Relaxed surfaces of Pr3PPt2 (Cmmm)

Miller indices refer to the conventional cell with roughly a = 4.4 Å, b = 17.4 Å, c = 4.0 Å. A slab's termination, or an adsorbate's site, needn't be the most stable one. Unless it was free, the lattice is the bulk crystal's, which may come from another functional.

A (010) slab (1 P, 3 Pr and 2 Pt atoms), relaxed in RPBE with the first 3 atoms held:
6
Lattice="4.0713 0 0 0 4.3547 0 0 0 21.6339" pbc="T T F"
P 2.036 2.177 6.521
Pr 0 0 6.738
Pr 2.036 2.177 9.438
Pt 0 0 10.015
Pt 0 2.177 12.001
Pr 2.036 0 12.553

A (010) slab with H added as an adsorbate (1 H, 2 P, 6 Pr and 4 Pt atoms), relaxed in RPBE with the first 6 atoms held:
13
Lattice="4.0713 4.3547 0 -4.0713 4.3547 0 0 0 21.6339" pbc="T T F"
P -2.036 2.177 6.521
P 2.036 2.177 6.521
Pr 0 0 6.738
Pr 0 4.355 6.738
Pr -2.036 2.177 9.438
Pr 2.036 2.177 9.438
Pt 0 4.422 10.066
Pt 0 8.642 10.066
Pt 0 2.177 11.953
Pt 0 6.532 12.27
Pr -2.036 4.355 12.558
Pr 2.036 4.355 12.558
H 0 6.532 13.919

A (010) slab with CH3 added as an adsorbate (1 C, 3 H, 2 P, 6 Pr and 4 Pt atoms), relaxed in RPBE with the first 6 atoms held:
16
Lattice="4.0713 4.3547 0 -4.0713 4.3547 0 0 0 21.6339" pbc="T T F"
P -2.036 2.177 6.521
P 2.036 2.177 6.521
Pr 0 0 6.738
Pr 0 4.355 6.738
Pr -2.036 2.177 9.438
Pr 2.036 2.177 9.438
Pt -0.001 4.355 9.917
Pt 0 0 10.058
Pt -0.008 2.324 11.866
Pt -0.008 6.385 11.866
Pr -2.279 4.355 12.716
Pr 2.259 4.355 12.726
C 3.978 4.362 14.828
H -0.639 0.888 15.228
H -0.595 7.815 15.24
H -3.205 4.393 15.388

A (010) slab with CH3 added as an adsorbate (1 C, 3 H, 2 P, 6 Pr and 4 Pt atoms), relaxed in RPBE with the first 6 atoms held:
16
Lattice="4.0713 4.3547 0 -4.0713 4.3547 0 0 0 21.6339" pbc="T T F"
P -2.036 2.177 6.521
P 2.036 2.177 6.521
Pr 0 0 6.738
Pr 0 4.355 6.738
Pr -2.036 2.177 9.438
Pr 2.036 2.177 9.438
Pt 0 0.047 10.04
Pt 0 4.249 10.1
Pt 0 6.552 11.934
Pt 0 2.248 12.341
Pr -2.045 4.381 12.512
Pr 2.046 4.381 12.512
C 0.003 1.412 14.388
H -0.001 0.298 14.505
H -0.868 1.761 14.969
H 0.88 1.754 14.965

A (010) slab with CH3 added as an adsorbate (1 C, 3 H, 2 P, 6 Pr and 4 Pt atoms), relaxed in RPBE with the first 6 atoms held:
16
Lattice="4.0713 4.3547 0 -4.0713 4.3547 0 0 0 21.6339" pbc="T T F"
P -2.036 2.177 6.521
P 2.036 2.177 6.521
Pr 0 0 6.738
Pr 0 4.355 6.738
Pr -2.036 2.177 9.438
Pr 2.036 2.177 9.438
Pt 0.035 4.354 9.99
Pt 4.037 4.354 9.99
Pt 0.002 2.177 11.877
Pt -0.002 6.532 11.877
Pr 2.036 4.356 12.594
Pr -2.036 4.35 12.825
C -2.036 4.302 15.327
H -2.036 3.271 15.727
H -2.923 4.811 15.751
H -1.149 4.811 15.751
